Relaxed structures: ZnTa2O6

In ZnTa2O6, one Ta atom in 8 was replaced by Zr or Hf. All runs used one cell of 36 atoms, in which the atoms and the lattice relaxed.

Zr substituting for Ta in ZnTa2O6 (P42/mnm), 1 in 8, relaxed in r2SCAN:
36
Lattice="-4.7392 4.7392 0 -4.7674 -4.7674 0 4.7533 0.0141 9.2475" pbc="T T T"
O -0.987 0.987 1.52
Ta -2.37 2.37 1.538
O -3.753 3.753 1.52
Ta -2.384 -2.384 1.576
O -3.795 -0.972 1.626
O -5.712 0.944 1.626
O -3.312 -3.312 2.997
O -1.455 -1.455 2.997
O -6.162 -1.423 2.972
O -3.344 1.395 2.972
Ta -4.753 -0.014 3.055
Zr 0 0 3.054
Zn -2.384 -2.384 4.629
O -3.861 -0.906 4.618
O -5.645 0.878 4.618
O 0.924 -0.924 4.724
O -0.924 0.924 4.724
Zn -2.37 2.37 4.652
Ta -4.753 -0.014 6.163
Ta 0 0 6.157
O -1.412 -1.412 6.275
O -3.353 1.386 6.294
O 1.412 1.412 6.275
O -1.386 3.353 6.294
O -0.981 -3.786 7.598
O -3.786 -0.981 7.598
O 0.968 -0.968 7.64
O -0.968 0.968 7.64
Ta -2.384 -2.384 7.704
Ta -2.37 2.37 7.727
O 1.472 -3.268 9.246
O -1.483 -1.483 9.226
O 3.268 -1.472 9.246
Zn -4.753 -0.014 9.241
Zn 0 0 9.23
O 1.483 1.483 9.226

Zr substituting for Ta in ZnTa2O6 (P42/mnm), 1 in 8, relaxed in PBEsol:
36
Lattice="-4.7398 4.7398 0 -4.7681 -4.7681 0 4.754 0.0142 9.2101" pbc="T T T"
O -3.284 -3.284 0
O -1.484 -1.484 0
O -0.986 0.986 1.514
Ta -2.37 2.37 1.534
O -3.753 3.753 1.514
Ta -2.384 -2.384 1.568
O -3.794 -0.974 1.618
O -5.714 0.946 1.618
O -3.316 -3.316 2.988
O -1.452 -1.452 2.988
O -6.162 -1.422 2.962
Ta -4.754 -0.014 3.044
Zr 0 0 3.04
O -3.346 1.394 2.962
Zn -2.384 -2.384 4.611
O -3.859 -0.909 4.599
O -5.649 0.88 4.599
Zn -2.37 2.37 4.631
O 0.926 -0.926 4.699
O -0.926 0.926 4.699
Ta -4.754 -0.014 6.139
Ta 0 0 6.131
O -1.411 -1.411 6.249
O 1.411 1.411 6.249
O -3.354 1.385 6.266
O -1.385 3.354 6.266
O -0.982 -3.786 7.569
O -3.786 -0.982 7.569
O 0.968 -0.968 7.61
O -0.968 0.968 7.61
Ta -2.384 -2.384 7.673
Ta -2.37 2.37 7.694
O -1.481 -1.481 9.19
Zn -4.754 -0.014 9.204
Zn 0 0 9.193
O 1.481 1.481 9.19

Hf substituting for Ta in ZnTa2O6 (P42/mnm), 1 in 8, relaxed in r2SCAN:
36
Lattice="-4.7382 4.7382 0 -4.764 -4.764 0 4.7511 0.0129 9.2366" pbc="T T T"
O -3.28 -3.28 0
O -1.484 -1.484 0
Zn 0 0 0.001
O -0.984 0.984 1.537
Ta -2.369 2.369 1.538
O -3.754 3.754 1.537
Ta -2.382 -2.382 1.579
O -3.793 -0.971 1.623
O -5.709 0.945 1.623
O -3.315 -3.315 2.993
O -6.159 -1.42 2.97
O -1.449 -1.449 2.993
O -3.344 1.395 2.97
Ta -4.751 -0.013 3.053
Hf 0 0 3.051
Zn -2.382 -2.382 4.621
O -3.859 -0.905 4.613
O -5.643 0.879 4.613
Zn -2.369 2.369 4.644
O 0.922 -0.922 4.702
O -0.922 0.922 4.702
Ta 0 0 6.143
Ta -4.751 -0.013 6.158
O -1.412 -1.412 6.265
O -3.352 1.386 6.283
O 1.412 1.412 6.265
O -1.387 3.352 6.283
O -0.98 -3.784 7.593
O -3.784 -0.98 7.593
O 0.967 -0.967 7.625
O -0.967 0.967 7.625
Ta -2.382 -2.382 7.693
Ta -2.369 2.369 7.719
O -1.482 -1.482 9.217
Zn 0 0 9.217
O 1.482 1.482 9.217

Hf substituting for Ta in ZnTa2O6 (P42/mnm), 1 in 8, relaxed in PBEsol:
36
Lattice="-4.7398 4.7398 0 -4.7665 -4.7665 0 4.7531 0.0133 9.1998" pbc="T T T"
O -3.283 -3.283 0.001
O -1.483 -1.483 0.001
Zn 0 0 0.001
O -0.985 0.985 1.53
Ta -2.37 2.37 1.532
O -3.755 3.755 1.53
Ta -2.383 -2.383 1.57
O -3.794 -0.973 1.615
O -5.713 0.946 1.615
O -3.319 -3.319 2.983
O -6.16 -1.42 2.959
O -1.447 -1.447 2.983
Ta -4.753 -0.013 3.042
Hf 0 0 3.038
O -3.346 1.393 2.959
Zn -2.383 -2.383 4.603
O -3.858 -0.908 4.595
O -5.648 0.882 4.595
Zn -2.37 2.37 4.624
O 0.924 -0.924 4.681
O -0.924 0.924 4.681
Ta -4.753 -0.013 6.135
Ta 0 0 6.12
O -1.411 -1.411 6.24
O 1.411 1.411 6.24
O -3.354 1.386 6.257
O -1.386 3.354 6.257
O -0.981 -3.785 7.564
O -3.785 -0.981 7.564
O 0.968 -0.968 7.596
O -0.968 0.968 7.596
Ta -2.383 -2.383 7.662
Ta -2.37 2.37 7.686
O -1.481 -1.481 9.182
Zn 0 0 9.181
O 1.481 1.481 9.182
